Relaxed surfaces of NiGa (Pm-3m)

Miller indices refer to the conventional cell with roughly a = 2.9 Å. A slab's termination, or an adsorbate's site, needn't be the most stable one. Unless it was free, the lattice is the bulk crystal's, which may come from another functional.

A (110) slab (5 Ga and 5 Ni atoms), relaxed in RPBE:
10
Lattice="2.9452 0 0 0 4.1652 0 0 0 22.3103" pbc="T T F"
Ga 1.473 2.083 6.817
Ni 0 0 7.076
Ga 1.473 0 9.047
Ni 0 2.083 9.129
Ni 0 0 11.155
Ga 1.473 2.083 11.155
Ni 0 2.083 13.181
Ga 1.473 0 13.263
Ni 0 0 15.234
Ga 1.473 2.083 15.493

A (110) slab with H added as an adsorbate (20 Ga, 1 H and 20 Ni atoms), relaxed in RPBE with the first 24 atoms held:
41
Lattice="5.8904 4.1652 0 -5.8904 4.1652 0 0 0 22.3103" pbc="T T F"
Ga -1.473 2.083 5.567
Ga 1.473 2.083 5.567
Ga -1.473 6.248 5.567
Ga 1.473 6.248 5.567
Ni 0 0 5.826
Ni -2.945 4.165 5.826
Ni 0 4.165 5.826
Ni 2.945 4.165 5.826
Ga -4.418 4.165 7.797
Ga -1.473 4.165 7.797
Ga 1.473 4.165 7.797
Ga 4.418 4.165 7.797
Ni -2.945 2.083 7.879
Ni 0 2.083 7.879
Ni 2.945 2.083 7.879
Ni 0 6.248 7.879
Ni 0 0 9.905
Ga -1.473 2.083 9.905
Ga 1.473 2.083 9.905
Ni -2.945 4.165 9.905
Ni 0 4.165 9.905
Ni 2.945 4.165 9.905
Ga -1.473 6.248 9.905
Ga 1.473 6.248 9.905
Ni -0.002 2.079 11.955
Ni 2.952 2.1 11.952
Ga -4.38 4.172 12.028
Ga -1.473 4.17 11.976
Ga 1.434 4.172 12.028
Ga 4.418 4.175 12.019
Ni 2.947 6.244 11.955
Ni -0.007 6.265 11.952
Ni -5.788 4.171 13.995
Ni -2.82 4.163 14.045
Ni -0.125 4.163 14.045
Ni 2.843 4.171 13.995
Ga -1.473 1.966 14.182
Ga -1.473 6.382 14.176
Ga 1.473 2.087 14.292
Ga 1.472 6.252 14.292
H -1.473 4.277 15.035

A (110) slab with H added as an adsorbate (20 Ga, 1 H and 20 Ni atoms), relaxed in RPBE with the first 24 atoms held:
41
Lattice="5.8904 4.1652 0 -5.8904 4.1652 0 0 0 22.3103" pbc="T T F"
Ga -1.473 2.083 5.567
Ga 1.473 2.083 5.567
Ga -1.473 6.248 5.567
Ga 1.473 6.248 5.567
Ni 0 0 5.826
Ni -2.945 4.165 5.826
Ni 0 4.165 5.826
Ni 2.945 4.165 5.826
Ga -4.418 4.165 7.797
Ga -1.473 4.165 7.797
Ga 1.473 4.165 7.797
Ga 4.418 4.165 7.797
Ni -2.945 2.083 7.879
Ni 0 2.083 7.879
Ni 2.945 2.083 7.879
Ni 0 6.248 7.879
Ni 0 0 9.905
Ga -1.473 2.083 9.905
Ga 1.473 2.083 9.905
Ni -2.945 4.165 9.905
Ni 0 4.165 9.905
Ni 2.945 4.165 9.905
Ga -1.473 6.248 9.905
Ga 1.473 6.248 9.905
Ni -2.945 2.083 11.934
Ni 2.945 2.083 11.934
Ni 0 2.051 11.975
Ga -4.417 4.165 12.033
Ga -1.461 4.165 11.993
Ga 1.461 4.165 11.993
Ga 4.417 4.165 12.033
Ni 0 6.279 11.975
Ni -2.896 4.165 13.974
Ni 0 4.165 13.974
Ni 2.896 4.165 13.974
Ni 0 0 14.108
Ga -1.475 2.09 14.235
Ga 1.475 2.09 14.235
Ga -1.475 6.24 14.235
Ga 1.475 6.24 14.235
H 0 0 15.6

A (110) slab with CH3 added as an adsorbate (1 C, 20 Ga, 3 H and 20 Ni atoms), relaxed in RPBE with the first 24 atoms held:
44
Lattice="5.8904 4.1652 0 -5.8904 4.1652 0 0 0 22.3103" pbc="T T F"
Ga -1.473 2.083 5.567
Ga 1.473 2.083 5.567
Ga -1.473 6.248 5.567
Ga 1.473 6.248 5.567
Ni 0 0 5.826
Ni -2.945 4.165 5.826
Ni 0 4.165 5.826
Ni 2.945 4.165 5.826
Ga -4.418 4.165 7.797
Ga -1.473 4.165 7.797
Ga 1.473 4.165 7.797
Ga 4.418 4.165 7.797
Ni -2.945 2.083 7.879
Ni 0 2.083 7.879
Ni 2.945 2.083 7.879
Ni 0 6.248 7.879
Ni 0 0 9.905
Ga -1.473 2.083 9.905
Ga 1.473 2.083 9.905
Ni -2.945 4.165 9.905
Ni 0 4.165 9.905
Ni 2.945 4.165 9.905
Ga -1.473 6.248 9.905
Ga 1.473 6.248 9.905
Ni -2.906 2.086 11.889
Ni -0.039 6.251 11.889
Ga -4.418 4.132 12.001
Ga -1.47 4.167 11.96
Ga 1.473 4.205 12
Ga 4.416 4.167 11.96
Ni 0.089 2.085 12.08
Ni 2.856 2.085 12.08
Ni -2.904 4.147 13.913
Ni 5.849 4.147 13.913
Ni -0.029 4.197 13.916
Ni 2.975 4.197 13.916
Ga -1.49 2.089 14.202
Ga -1.455 6.254 14.202
Ga 1.473 6.26 14.202
Ga 1.473 2.095 14.531
C 1.473 2.056 16.581
H 0.575 2.574 16.937
H 2.37 2.574 16.937
H -4.418 5.181 16.925

A (110) slab with CH3 added as an adsorbate (1 C, 20 Ga, 3 H and 20 Ni atoms), relaxed in RPBE with the first 24 atoms held:
44
Lattice="5.8904 4.1652 0 -5.8904 4.1652 0 0 0 22.3103" pbc="T T F"
Ga -1.473 2.083 5.567
Ga 1.473 2.083 5.567
Ga -1.473 6.248 5.567
Ga 1.473 6.248 5.567
Ni 0 0 5.826
Ni -2.945 4.165 5.826
Ni 0 4.165 5.826
Ni 2.945 4.165 5.826
Ga -4.418 4.165 7.797
Ga -1.473 4.165 7.797
Ga 1.473 4.165 7.797
Ga 4.418 4.165 7.797
Ni -2.945 2.083 7.879
Ni 0 2.083 7.879
Ni 2.945 2.083 7.879
Ni 0 6.248 7.879
Ni 0 0 9.905
Ga -1.473 2.083 9.905
Ga 1.473 2.083 9.905
Ni -2.945 4.165 9.905
Ni 0 4.165 9.905
Ni 2.945 4.165 9.905
Ga -1.473 6.248 9.905
Ga 1.473 6.248 9.905
Ni 2.944 2.083 11.924
Ni 2.944 6.247 11.924
Ni 0 2.061 11.966
Ga -1.467 4.165 11.977
Ga 1.468 4.165 11.981
Ni 0 6.269 11.966
Ga -4.449 4.165 12.075
Ga 4.451 4.165 12.077
Ni -2.892 4.165 13.959
Ni -0.005 4.165 13.958
Ni 2.896 4.165 13.966
Ga -1.483 2.098 14.203
Ga 1.48 2.105 14.211
Ga -1.483 6.232 14.203
Ga 1.48 6.226 14.211
Ni -5.876 4.165 14.347
C -5.844 4.165 16.369
H -0.467 0.89 16.749
H -4.806 4.165 16.718
H -0.467 7.44 16.749
